Relaxed structures: Fm-3m Pt(111) on Pm-3m ZrRh3(111)

4 cells of Pt(111) on 1 of ZrRh3(111), with [01-1] along [10-1]; the film is strained by −0.3% and −0.3% in the plane and +0.7% along its normal. The learned potential PET-MAD placed the film on the substrate, for up to three pairs of terminations. DFT then relaxed up to 6 Å on each side of the interface, with the rest of the substrate held and the rest of the film rigid, and the same atoms of each slab alone.

The interface (Pt24Rh18Zr6), relaxed in r2SCAN+rVV10:
48
Lattice="5.5464 0 0 -2.7732 4.8034 0 0 0 38.4" pbc="T T F"
Rh 0.003 1.613 6.761
Zr 2.776 1.602 6.783
Rh -1.376 3.999 6.758
Rh 1.379 4.001 6.758
Rh 1.391 0.806 8.96
Rh 4.155 0.804 8.961
Zr -0.004 3.205 8.963
Rh 2.773 3.197 8.96
Zr 0 0 11.221
Rh 2.773 0 11.221
Rh -1.387 2.402 11.221
Rh 1.387 2.402 11.221
Rh 0.006 1.599 13.483
Zr 2.778 1.598 13.46
Rh -1.38 3.999 13.481
Rh 1.391 3.999 13.483
Rh 1.398 0.796 15.737
Rh 4.172 0.793 15.735
Zr 0.01 3.196 15.742
Rh 2.782 3.194 15.737
Zr -2.763 4.796 17.927
Rh 2.782 0.02 17.992
Rh 1.419 2.382 17.992
Rh 4.146 2.382 17.993
Pt 1.395 0.797 20.238
Pt 4.167 0.795 20.236
Pt 0.005 3.198 20.188
Pt 2.78 3.195 20.239
Pt 0.003 1.603 22.514
Pt -1.379 3.997 22.52
Pt 1.385 3.997 22.514
Pt 2.777 1.597 22.577
Pt 2.752 0.004 24.818
Pt 5.525 0.01 24.801
Pt 1.361 2.414 24.816
Pt 4.143 2.414 24.818
Pt 1.327 0.833 27.075
Pt 4.1 0.833 27.075
Pt -0.06 3.234 27.075
Pt 2.714 3.234 27.075
Pt -0.059 1.634 29.338
Pt 2.714 1.634 29.338
Pt -1.446 4.035 29.338
Pt 1.327 4.035 29.338
Pt 2.711 0.035 31.64
Pt 5.484 0.035 31.64
Pt 1.324 2.437 31.64
Pt 4.097 2.437 31.64

The strained slab of Fm-3m Pt(111) alone (Pt24), relaxed in r2SCAN+rVV10:
24
Lattice="5.5464 0 0 -2.7732 4.8034 0 0 0 25.6" pbc="T T F"
Pt 1.534 0.714 7.113
Pt 4.308 0.714 7.113
Pt 0.148 3.116 7.113
Pt 2.921 3.116 7.113
Pt 0.106 1.537 9.415
Pt 2.88 1.537 9.415
Pt -1.28 3.939 9.415
Pt 1.493 3.939 9.415
Pt -1.347 2.376 11.677
Pt 1.426 2.376 11.677
Pt -2.734 4.778 11.677
Pt 0.039 4.778 11.677
Pt 1.406 0.787 13.93
Pt 4.179 0.787 13.93
Pt 0.019 3.188 13.93
Pt 2.792 3.188 13.93
Pt 0.019 1.588 16.193
Pt 2.793 1.588 16.193
Pt -1.367 3.99 16.193
Pt 1.406 3.99 16.193
Pt -1.37 2.391 18.495
Pt 1.403 2.391 18.495
Pt -2.757 4.793 18.495
Pt 0.016 4.793 18.495
